Relaxed structures: Fm-3m Al(100) on P4/nmm LaOBr(001)

9 cells of Al(100) on 4 of LaOBr(001), with [01-1] along [100]; the film is strained by −1.8% and −1.8% in the plane and +2.2% along its normal. The learned potential PET-MAD placed the film on the substrate, for up to three pairs of terminations. DFT then relaxed up to 6 Å on each side of the interface, with the rest of the substrate held and the rest of the film rigid, and the same atoms of each slab alone.

The interface (Al54Br24La24O24), relaxed in r2SCAN+rVV10:
126
Lattice="8.2866 0 0 0 8.2866 0 0 0 48" pbc="T T F"
Br 2.07 0.003 7.131
Br 6.214 0.003 7.131
Br 2.07 4.146 7.131
Br 6.214 4.146 7.131
La 0.003 2.072 8.719
La 4.147 2.072 8.719
La 0.003 6.215 8.719
La 4.147 6.215 8.719
O 0.007 0.002 9.916
O 4.15 0.002 9.916
O 2.076 2.072 9.914
O 6.22 2.072 9.914
O 0.007 4.145 9.916
O 4.15 4.145 9.916
O 2.076 6.216 9.914
O 6.22 6.216 9.914
La 2.073 0.003 11.116
La 6.216 0.003 11.116
La 2.073 4.146 11.116
La 6.216 4.146 11.116
Br 0 2.072 12.608
Br 4.143 2.072 12.608
Br 0 6.215 12.608
Br 4.143 6.215 12.608
Br 2.072 0 14.633
Br 6.215 0 14.633
Br 2.072 4.143 14.633
Br 6.215 4.143 14.633
La 0 2.072 16.127
La 4.143 2.072 16.127
La 0 6.215 16.127
La 4.143 6.215 16.127
O 0 0 17.321
O 4.143 0 17.321
O 2.072 2.072 17.321
O 6.215 2.072 17.321
O 0 4.143 17.321
O 4.143 4.143 17.321
O 2.072 6.215 17.321
O 6.215 6.215 17.321
La 2.072 0 18.516
La 6.215 0 18.516
La 2.072 4.143 18.516
La 6.215 4.143 18.516
Br 0 2.072 20.009
Br 4.143 2.072 20.009
Br 0 6.215 20.009
Br 4.143 6.215 20.009
Br 2.072 0 22.034
Br 6.215 0 22.034
Br 2.072 4.143 22.034
Br 6.215 4.143 22.034
La 0 2.071 23.518
La 4.144 2.072 23.517
La 0 6.215 23.518
La 4.143 6.215 23.518
O 0 0.001 24.706
O 4.143 0.001 24.709
O 2.073 2.071 24.709
O 6.214 2.071 24.71
O 0 4.142 24.706
O 4.143 4.142 24.71
O 2.073 6.215 24.706
O 6.214 6.215 24.706
La 2.071 -0.001 25.896
La 6.216 -0.001 25.897
La 2.071 4.144 25.897
La 6.216 4.144 25.898
Br 0.001 2.071 27.443
Br 0 6.215 27.433
Br 4.143 6.215 27.443
Br 4.143 2.071 27.458
Al 1.356 2.005 30.927
Al 4.107 2.005 30.922
Al 6.861 2.005 30.927
Al 1.356 4.759 30.908
Al 4.107 4.759 30.927
Al 6.86 4.759 30.907
Al 1.356 7.541 30.909
Al 4.107 7.541 30.927
Al 6.86 7.541 30.909
Al 2.724 0.622 32.908
Al 5.492 0.622 32.907
Al 8.251 0.621 32.896
Al 2.724 3.39 32.907
Al 5.492 3.39 32.906
Al 8.251 3.392 32.894
Al 2.723 6.149 32.895
Al 5.493 6.149 32.895
Al 8.251 6.149 32.88
Al 1.345 2.006 34.826
Al 4.108 2.006 34.827
Al 6.871 2.006 34.826
Al 1.345 4.769 34.826
Al 4.108 4.769 34.826
Al 6.871 4.769 34.826
Al 1.345 7.53 34.826
Al 4.108 7.53 34.826
Al 6.871 7.53 34.826
Al 2.727 0.625 36.84
Al 5.489 0.625 36.84
Al 8.251 0.625 36.84
Al 2.727 3.387 36.84
Al 5.489 3.387 36.84
Al 8.251 3.387 36.84
Al 2.727 6.15 36.84
Al 5.489 6.15 36.84
Al 8.251 6.15 36.84
Al 1.343 2.005 38.885
Al 4.106 2.005 38.885
Al 6.868 2.005 38.885
Al 1.343 4.767 38.885
Al 4.106 4.767 38.885
Al 6.868 4.767 38.885
Al 1.343 7.53 38.885
Al 4.106 7.53 38.885
Al 6.868 7.53 38.885
Al 2.725 0.623 40.941
Al 5.487 0.623 40.941
Al 8.25 0.623 40.941
Al 2.725 3.385 40.941
Al 5.487 3.385 40.941
Al 8.25 3.385 40.941
Al 2.725 6.147 40.941
Al 5.487 6.147 40.941
Al 8.25 6.147 40.941

The strained slab of Fm-3m Al(100) alone (Al54), relaxed in r2SCAN+rVV10:
54
Lattice="8.2866 0 0 0 8.2866 0 0 0 24" pbc="T T F"
Al 1.348 2.007 7.089
Al 4.11 2.007 7.089
Al 6.872 2.007 7.089
Al 1.348 4.769 7.089
Al 4.11 4.769 7.089
Al 6.872 4.769 7.089
Al 1.348 7.532 7.089
Al 4.11 7.532 7.089
Al 6.872 7.532 7.089
Al 2.729 0.626 9.082
Al 5.491 0.626 9.082
Al 8.253 0.626 9.082
Al 2.729 3.389 9.082
Al 5.491 3.389 9.082
Al 8.253 3.389 9.082
Al 2.729 6.151 9.082
Al 5.491 6.151 9.082
Al 8.253 6.151 9.082
Al 1.348 2.007 11.01
Al 4.11 2.007 11.01
Al 6.872 2.007 11.01
Al 1.348 4.77 11.01
Al 4.11 4.77 11.01
Al 6.872 4.77 11.01
Al 1.348 7.532 11.01
Al 4.11 7.532 11.01
Al 6.872 7.532 11.01
Al 2.729 0.627 13.02
Al 5.491 0.627 13.02
Al 8.253 0.627 13.02
Al 2.729 3.389 13.02
Al 5.491 3.389 13.02
Al 8.253 3.389 13.02
Al 2.729 6.151 13.02
Al 5.491 6.151 13.02
Al 8.253 6.151 13.02
Al 1.345 2.007 15.066
Al 4.108 2.007 15.066
Al 6.87 2.007 15.066
Al 1.345 4.769 15.066
Al 4.108 4.769 15.066
Al 6.87 4.769 15.066
Al 1.345 7.531 15.066
Al 4.108 7.531 15.066
Al 6.87 7.531 15.066
Al 2.727 0.624 17.122
Al 5.489 0.624 17.122
Al 8.252 0.624 17.122
Al 2.727 3.386 17.122
Al 5.489 3.386 17.122
Al 8.252 3.386 17.122
Al 2.727 6.149 17.122
Al 5.489 6.149 17.122
Al 8.252 6.149 17.122
